Relaxed structures from a DFT study of In on Al's site in GaAl7N8 (Cm)

They can include metastable forms and reference structures, such as a clean host or a free molecule. Learned potentials proposed many of the starting structures, and made any amorphous part.

A periodic cell (Al27Ga4InN32, charge -4), relaxed in HSE06:
64
Lattice="-5.0094 -6.2314 -5.3961 5.0094 -6.2314 5.3961 -5.0098 -6.2314 5.3975" pbc="T T T"
Al -5.023 -7.832 -2.605
N -4.492 -9.46 -1.818
Al -7.509 -9.383 -1.808
Al -2.564 -9.142 -1.773
In -2.762 -6.406 -1.819
Al -2.463 -3.17 -1.831
Ga -9.985 -12.476 0.016
Ga -5.064 -9.387 0.037
N -1.854 -9.356 -0.008
N -7 -9.341 -0.031
N -1.875 -3.137 -0.019
N -1.781 -6.176 0.199
N -4.302 -10.977 0.839
Al -2.547 -7.766 0.759
Al -2.445 -10.889 0.856
N 0.609 -10.873 0.895
N 0.617 -7.854 0.923
Al -2.494 -4.672 0.906
N 0.628 -4.615 0.95
Al -7.497 -10.942 0.997
N -4.462 -7.793 0.984
N 0.631 -1.6 0.961
N -6.592 -14.313 2.442
N -6.523 -10.444 2.441
N -1.969 -14.138 2.621
Al -4.834 -14.043 2.646
N -1.948 -10.813 2.62
Al 0.049 -10.965 2.72
Al -4.818 -10.865 2.667
Al -5.059 -7.849 2.748
N -1.913 -7.786 2.66
Al -0.027 -7.814 2.672
N -1.93 -4.698 2.707
Al -0.044 -4.725 2.69
N -4.26 -12.464 3.542
N 0.619 -9.347 3.546
N -4.362 -15.614 3.609
Al -2.242 -12.463 3.613
Al -2.474 -9.325 3.559
Al -2.508 -6.254 3.566
N 0.579 -6.266 3.568
N -4.404 -6.246 3.557
Al 2.484 -6.196 3.603
N -0.323 -12.48 3.691
N -4.327 -9.309 3.675
N -1.935 -9.381 5.344
Al -4.991 -15.587 5.379
Ga -4.913 -12.455 5.371
Al -4.981 -9.352 5.419
Ga -0.002 -9.363 5.386
N -1.888 -6.235 5.362
Al 0.019 -6.243 5.371
N 3.103 -6.242 5.387
Al -0.143 -12.505 5.494
N -2.04 -12.463 5.589
N 0.698 -7.764 6.218
Al 2.551 -7.812 6.25
N 0.598 -10.958 6.335
Al -2.454 -7.798 6.287
Al -2.52 -14.063 6.371
Al -2.513 -10.866 6.38
Al -0.044 -10.885 8.127
N -1.938 -13.968 8.17
N -1.933 -10.875 8.168

A periodic cell (Al27Ga4InN32, charge -3, net moment 1 μB), relaxed in HSE06:
64
Lattice="-5.0094 -6.2314 -5.3961 5.0094 -6.2314 5.3961 -5.0098 -6.2314 5.3975" pbc="T T T"
Ga -4.996 -6.228 -5.382
Al -5.077 -7.777 -2.696
In -2.677 -6.297 -1.896
Al -7.518 -9.379 -1.776
N -4.398 -9.342 -1.843
Al -2.476 -9.312 -1.808
Al -2.465 -3.127 -1.807
N -1.938 -12.457 0.001
N -6.968 -9.359 0.011
Ga -5.03 -9.343 0.003
N -1.896 -9.318 -0.016
N -1.898 -3.134 -0.009
N -1.734 -6.2 0.242
N -4.367 -10.942 0.859
Al -2.502 -10.868 0.86
N 0.579 -10.853 0.906
N 0.641 -7.861 0.94
Al -2.502 -7.745 0.868
Al -2.479 -4.683 0.92
N 0.65 -4.592 0.948
N 0.583 -1.601 0.914
Al -7.52 -10.966 0.988
N -4.42 -7.769 0.961
N -6.654 -14.291 2.553
N -1.999 -14.145 2.633
N -2.012 -10.769 2.62
N -6.681 -10.667 2.607
Al -4.856 -14.045 2.678
Al -4.873 -10.882 2.69
Al -0.088 -10.901 2.677
Al -5.021 -7.797 2.732
N -1.901 -7.784 2.705
Al -0.01 -7.798 2.687
N -1.895 -4.668 2.732
Al -0.007 -4.669 2.693
N 0.626 -9.364 3.548
N -4.374 -15.617 3.627
N -4.277 -12.463 3.555
Al -2.269 -12.454 3.609
N -0.359 -12.444 3.605
N -4.382 -9.308 3.638
Al -2.517 -9.304 3.599
N -4.379 -6.23 3.567
Al -2.478 -6.231 3.586
N 0.597 -6.235 3.575
Al 2.496 -6.225 3.604
Al -5.007 -15.567 5.389
Ga -4.887 -12.454 5.406
Al -0.05 -12.476 5.405
Al -5.005 -9.353 5.4
Ga -0.013 -9.353 5.392
N -1.95 -9.344 5.381
N -1.879 -6.232 5.365
Al 0.009 -6.232 5.375
N -1.996 -12.463 5.566
N 0.656 -7.754 6.246
N 0.612 -10.937 6.335
Al 2.518 -7.812 6.264
Al -2.497 -14.049 6.356
Al -2.491 -10.874 6.353
Al -2.502 -7.744 6.351
Al -0.006 -10.897 8.116
N -1.904 -13.994 8.153
N -1.899 -10.921 8.15

A periodic cell (Al27Ga4InN32), relaxed in DD-RSH-CAM:
64
Lattice="-5.0094 -6.2314 -5.3961 5.0094 -6.2314 5.3961 -5.0098 -6.2314 5.3975" pbc="T T T"
Al -5.057 -7.807 -2.706
Al -2.48 -9.383 -1.81
N -4.38 -9.336 -1.84
N -4.624 -6.23 -1.795
In -2.509 -6.23 -1.803
N -6.914 -12.462 0.014
Al -5.005 -12.461 0.003
N -6.958 -9.321 -0.018
Ga -5.009 -9.338 -0.006
N -1.903 -9.338 0.001
N -1.902 -3.121 0.001
N -1.886 -6.23 0.192
Al -7.507 -10.874 0.874
N -4.384 -10.931 0.899
Al -2.504 -10.902 0.889
N 0.613 -10.873 0.927
N -4.397 -7.753 0.927
N 0.623 -7.835 0.936
N 0.623 -4.625 0.936
N 0.612 -1.587 0.927
Al -2.499 -7.804 0.954
Al -2.498 -4.656 0.954
N -6.836 -14.176 2.606
N -6.836 -10.747 2.606
Al -4.968 -14.046 2.681
N -1.939 -14.033 2.686
Al -4.967 -10.877 2.681
N -1.938 -10.89 2.686
Al -0.048 -10.884 2.69
Al -5.004 -7.779 2.71
N -1.892 -7.805 2.735
Al 0.005 -7.795 2.71
N -1.892 -4.655 2.735
Al 0.005 -4.666 2.71
N -4.408 -15.591 3.606
Al -2.518 -15.573 3.599
N -4.408 -12.462 3.558
Al -2.489 -12.461 3.594
Al -2.517 -9.35 3.6
N 0.63 -9.356 3.556
N -4.407 -9.332 3.606
Al 2.529 -9.308 3.586
N -4.373 -6.23 3.564
Al -2.479 -6.23 3.604
N 0.59 -6.23 3.597
Al 2.495 -6.23 3.596
Al -5.003 -15.576 5.402
Ga -4.971 -12.461 5.431
N -1.944 -12.462 5.415
Al -0.047 -12.462 5.426
N -1.949 -9.371 5.378
Ga 0.001 -9.354 5.39
Al -5.003 -9.347 5.402
Ga -5.005 -6.23 5.397
N 3.062 -6.23 5.392
Al -2.504 -14.02 6.315
Al -2.504 -10.903 6.315
N 0.612 -10.939 6.323
Al -2.498 -7.818 6.27
N 0.625 -7.76 6.295
Al 2.505 -7.79 6.285
N -1.892 -13.99 8.104
N -1.892 -10.933 8.104
Al 0.006 -10.913 8.106

A periodic cell (Al27Ga4InN32, charge -1, net moment 1 μB), relaxed in DD-RSH-CAM:
64
Lattice="-5.0094 -6.2314 -5.3961 5.0094 -6.2314 5.3961 -5.0098 -6.2314 5.3975" pbc="T T T"
Al -5.064 -7.803 -2.71
N -4.382 -9.342 -1.851
In -2.576 -6.233 -1.945
Al -7.521 -9.361 -1.806
Al -2.473 -9.39 -1.819
N -4.821 -6.232 -1.754
N -6.969 -9.337 -0.024
Ga -5.021 -9.344 -0.009
N -1.905 -9.34 -0.013
N -1.905 -3.125 -0.013
N -1.914 -6.232 0.104
Al -7.511 -10.911 0.909
N -4.368 -10.937 0.874
Al -2.497 -10.898 0.875
N 0.594 -10.862 0.914
N -4.407 -7.757 0.928
Al -2.504 -7.793 0.913
N 0.607 -7.833 0.92
Al -2.504 -4.672 0.913
N 0.607 -4.632 0.92
N 0.594 -1.603 0.914
N -6.751 -14.266 2.586
N -6.752 -10.662 2.587
Al -4.924 -14.058 2.671
N -1.951 -14.061 2.666
Al -4.924 -10.87 2.671
N -1.951 -10.866 2.666
Al -0.055 -10.893 2.687
Al -5.011 -7.788 2.707
N -1.894 -7.797 2.703
Al 0 -7.795 2.692
N -1.894 -4.667 2.703
Al 0 -4.67 2.692
N -4.364 -12.464 3.538
N 0.627 -9.354 3.545
N -4.386 -15.608 3.607
Al -2.414 -12.463 3.595
N -4.387 -9.319 3.607
Al -2.512 -9.335 3.59
Al 2.536 -9.306 3.577
N -4.375 -6.232 3.555
Al -2.479 -6.232 3.584
N 0.592 -6.232 3.579
Al 2.493 -6.232 3.591
Al -5.007 -15.575 5.386
Ga -4.988 -12.464 5.384
Al -5.007 -9.353 5.386
N -1.96 -9.359 5.372
Ga -0.012 -9.352 5.387
Ga -4.996 -6.232 5.397
N -1.889 -6.232 5.373
Al 0.011 -6.233 5.381
N 3.069 -6.232 5.386
N -1.98 -12.464 5.452
Al -0.086 -12.464 5.451
Al -2.521 -14.032 6.313
Al -2.521 -10.895 6.313
N 0.603 -10.938 6.324
Al -2.502 -7.785 6.305
N 0.642 -7.759 6.27
Al 2.513 -7.798 6.271
N -1.901 -13.98 8.101
N -1.901 -10.947 8.101
Al -0.002 -10.908 8.103

A periodic cell (Al27Ga4InN32, charge -2), relaxed in DD-RSH-CAM:
64
Lattice="-5.0094 -6.2314 -5.3961 5.0094 -6.2314 5.3961 -5.0098 -6.2314 5.3975" pbc="T T T"
Al -5.087 -7.784 -2.702
N -4.38 -9.331 -1.857
In -2.588 -6.219 -1.902
Al -7.53 -9.374 -1.814
Al -2.464 -9.336 -1.831
Al -2.463 -3.128 -1.833
Ga -10.001 -12.464 0.004
N -6.963 -9.324 -0.035
Ga -5.015 -9.335 -0.017
N -1.898 -9.322 -0.028
N -1.898 -3.143 -0.03
N -1.82 -6.234 0.164
N -4.359 -10.938 0.843
Al -7.492 -10.891 0.908
Al -2.496 -10.882 0.85
N 0.609 -10.869 0.917
N 0.612 -7.857 0.932
Al -2.486 -7.777 0.912
N -4.402 -7.749 0.927
Al -2.487 -4.689 0.909
N 0.611 -4.607 0.932
N 0.608 -1.596 0.92
N -6.678 -10.664 2.544
N -6.694 -14.246 2.556
N -1.998 -14.141 2.607
N -1.99 -10.791 2.612
Al -4.876 -14.043 2.667
Al -4.868 -10.88 2.664
Al -0.061 -10.925 2.699
Al -5.015 -7.793 2.708
N -1.894 -7.785 2.717
Al -0.003 -7.803 2.693
N -1.896 -4.68 2.716
Al -0.004 -4.663 2.693
N -4.296 -12.463 3.54
N 0.63 -9.365 3.54
N -4.39 -15.618 3.614
Al -2.264 -12.466 3.596
N -0.33 -12.473 3.643
N -4.383 -9.308 3.616
Al -2.514 -9.323 3.584
N -4.38 -6.233 3.555
Al -2.485 -6.233 3.591
N 0.592 -6.232 3.573
Al 2.496 -6.231 3.59
Al -5.006 -15.582 5.39
Ga -4.923 -12.464 5.384
Al -0.134 -12.466 5.448
N -1.953 -9.37 5.367
Ga -0.005 -9.363 5.378
Al -5.005 -9.346 5.389
N -1.899 -6.232 5.388
Al 0.008 -6.232 5.375
N 3.076 -6.233 5.381
N -2.037 -12.463 5.556
N 0.643 -7.759 6.242
Al 2.507 -7.816 6.243
Al -2.528 -14.043 6.341
Al -2.528 -10.884 6.342
N 0.607 -10.949 6.323
Al -2.484 -7.803 6.305
N -1.901 -13.998 8.126
N -1.902 -10.926 8.126
Al -0.006 -10.905 8.104

A periodic cell (Al27Ga4InN32, charge +2), relaxed in DD-RSH-CAM:
64
Lattice="-5.0094 -6.2314 -5.3961 5.0094 -6.2314 5.3961 -5.0098 -6.2314 5.3975" pbc="T T T"
Al -5.074 -7.816 -2.721
N -4.384 -9.324 -1.829
N -4.756 -6.234 -1.759
Al -2.591 -9.584 -1.634
In -2.738 -6.235 -1.494
N -6.979 -9.366 0.036
Ga -5.035 -9.348 0.03
N -1.895 -9.341 0.026
N -1.895 -3.127 0.026
N -1.85 -6.235 0.314
Al -7.521 -11.009 0.765
N -4.352 -10.946 0.867
Al -2.49 -10.929 0.922
N 0.619 -10.888 0.921
N -4.402 -7.763 0.93
N 0.619 -1.582 0.921
N 0.61 -7.853 0.952
Al -2.507 -7.834 0.999
Al -2.507 -4.635 0.999
N 0.61 -4.616 0.952
N -6.662 -13.332 2.359
N -6.662 -11.6 2.359
N -1.936 -14.047 2.708
Al -4.862 -13.919 2.667
Al -4.862 -11.013 2.667
N -1.936 -10.885 2.708
Al -0.065 -10.885 2.675
Al -5.003 -7.811 2.71
N -1.911 -7.845 2.744
Al -0.025 -7.796 2.703
Al -0.025 -4.673 2.703
N -1.911 -4.623 2.744
N -4.408 -6.234 3.534
Al -2.512 -6.234 3.504
Al -2.545 -15.567 3.623
N -4.467 -15.536 3.584
N -4.268 -12.466 3.635
N -4.467 -9.396 3.584
Al -2.545 -9.365 3.623
N 0.626 -9.377 3.567
N 0.608 -6.234 3.563
Al 2.496 -6.234 3.591
Al -2.401 -12.466 3.652
Al 2.418 -9.116 3.763
N -1.897 -6.235 5.209
Al -4.993 -15.571 5.402
Ga -4.935 -12.466 5.45
Al -4.993 -9.361 5.402
Ga -0.026 -9.353 5.426
N -1.969 -9.334 5.433
Al 0.001 -6.235 5.354
N 3.067 -6.234 5.384
N -1.964 -12.466 5.497
Al -0.114 -12.466 5.499
Al -2.512 -7.691 6.162
Al -2.537 -14.049 6.334
Al -2.537 -10.883 6.334
N 0.607 -10.938 6.326
N 0.657 -7.754 6.263
Al 2.52 -7.771 6.318
N -1.896 -14.038 8.115
N -1.896 -10.894 8.115
Al 0.006 -10.89 8.106
Ga -0.005 -12.466 10.771

A periodic cell (Al27Ga4InN32, charge -4), relaxed in DD-RSH-CAM:
64
Lattice="-5.0094 -6.2314 -5.3961 5.0094 -6.2314 5.3961 -5.0098 -6.2314 5.3975" pbc="T T T"
Al -5.028 -7.832 -2.607
N -4.491 -9.459 -1.822
Al -7.512 -9.382 -1.808
Al -2.561 -9.148 -1.773
In -2.751 -6.408 -1.813
Al -2.46 -3.166 -1.834
Ga -9.984 -12.475 0.017
Ga -5.062 -9.385 0.035
N -1.854 -9.358 -0.006
N -7.001 -9.337 -0.034
N -1.875 -3.137 -0.019
N -1.78 -6.179 0.208
N -4.302 -10.977 0.839
Al -2.546 -7.767 0.764
Al -2.446 -10.891 0.858
N 0.61 -10.871 0.897
N 0.618 -7.857 0.925
Al -2.492 -4.674 0.908
Al -7.496 -10.936 0.993
N -4.463 -7.79 0.985
N 0.629 -4.613 0.951
N 0.632 -1.601 0.961
N -6.595 -14.316 2.442
N -6.525 -10.442 2.438
N -1.97 -14.139 2.62
Al -4.838 -14.045 2.644
N -1.951 -10.811 2.621
Al 0.045 -10.962 2.721
Al -4.822 -10.862 2.664
Al -5.058 -7.846 2.747
N -1.912 -7.787 2.666
Al -0.027 -7.813 2.673
N -1.93 -4.697 2.709
Al -0.044 -4.723 2.691
N -4.265 -12.464 3.539
N 0.62 -9.346 3.544
N -4.364 -15.614 3.609
Al -2.24 -12.463 3.61
Al -2.477 -9.326 3.561
Al -2.505 -6.254 3.566
N 0.58 -6.264 3.567
N -4.401 -6.245 3.557
Al 2.485 -6.198 3.603
N -0.325 -12.48 3.688
N -4.329 -9.308 3.673
N -1.937 -9.383 5.344
Al -4.991 -15.588 5.381
Ga -4.91 -12.455 5.375
Al -4.98 -9.352 5.419
Ga -0.001 -9.363 5.385
N -1.886 -6.236 5.363
Al 0.022 -6.242 5.37
N 3.101 -6.243 5.387
Al -0.146 -12.505 5.49
N -2.041 -12.463 5.586
N 0.698 -7.763 6.219
N 0.598 -10.96 6.335
Al -2.453 -7.801 6.287
Al 2.549 -7.813 6.25
Al -2.521 -14.061 6.37
Al -2.514 -10.868 6.379
Al -0.043 -10.887 8.126
N -1.936 -13.966 8.168
N -1.931 -10.879 8.165

A periodic cell (Al27Ga4InN32, charge -3, net moment 1 μB), relaxed in DD-RSH-CAM:
64
Lattice="-5.0094 -6.2314 -5.3961 5.0094 -6.2314 5.3961 -5.0098 -6.2314 5.3975" pbc="T T T"
Ga -4.994 -6.228 -5.381
Al -5.08 -7.777 -2.695
In -2.661 -6.293 -1.892
Al -7.52 -9.378 -1.777
N -4.397 -9.342 -1.845
Al -2.474 -9.316 -1.81
Al -2.463 -3.125 -1.809
N -1.939 -12.458 0.001
N -6.969 -9.355 0.008
Ga -5.028 -9.342 0.003
N -1.897 -9.318 -0.016
N -1.899 -3.135 -0.01
N -1.735 -6.201 0.246
N -4.365 -10.942 0.859
Al -2.503 -10.869 0.86
N 0.579 -10.852 0.909
N 0.642 -7.862 0.942
Al -2.501 -7.745 0.871
Al -2.478 -4.685 0.921
N 0.65 -4.591 0.949
N 0.584 -1.603 0.916
Al -7.519 -10.961 0.984
N -4.42 -7.766 0.962
N -6.655 -14.294 2.551
N -1.999 -14.145 2.632
N -2.012 -10.769 2.62
N -6.682 -10.663 2.603
Al -4.859 -14.048 2.676
Al -4.875 -10.88 2.687
Al -0.09 -10.901 2.679
Al -5.02 -7.795 2.731
N -1.901 -7.786 2.708
Al -0.01 -7.798 2.687
N -1.896 -4.667 2.733
Al -0.007 -4.668 2.693
N 0.627 -9.364 3.546
N -4.375 -15.617 3.628
N -4.282 -12.463 3.552
Al -2.267 -12.455 3.606
N -0.361 -12.444 3.606
N -4.383 -9.307 3.637
Al -2.519 -9.306 3.599
N -4.377 -6.23 3.566
Al -2.476 -6.231 3.586
N 0.597 -6.234 3.575
Al 2.497 -6.226 3.604
Al -5.006 -15.568 5.391
Ga -4.884 -12.455 5.41
Al -0.055 -12.475 5.406
Al -5.004 -9.352 5.401
Ga -0.012 -9.354 5.392
N -1.952 -9.346 5.38
N -1.878 -6.232 5.366
Al 0.012 -6.232 5.375
N -2 -12.463 5.565
N 0.656 -7.753 6.247
N 0.612 -10.938 6.337
Al 2.516 -7.812 6.264
Al -2.501 -7.747 6.35
Al -2.499 -14.048 6.355
Al -2.494 -10.875 6.352
N -1.899 -10.923 8.149
Al -0.005 -10.899 8.117
N -1.904 -13.993 8.152
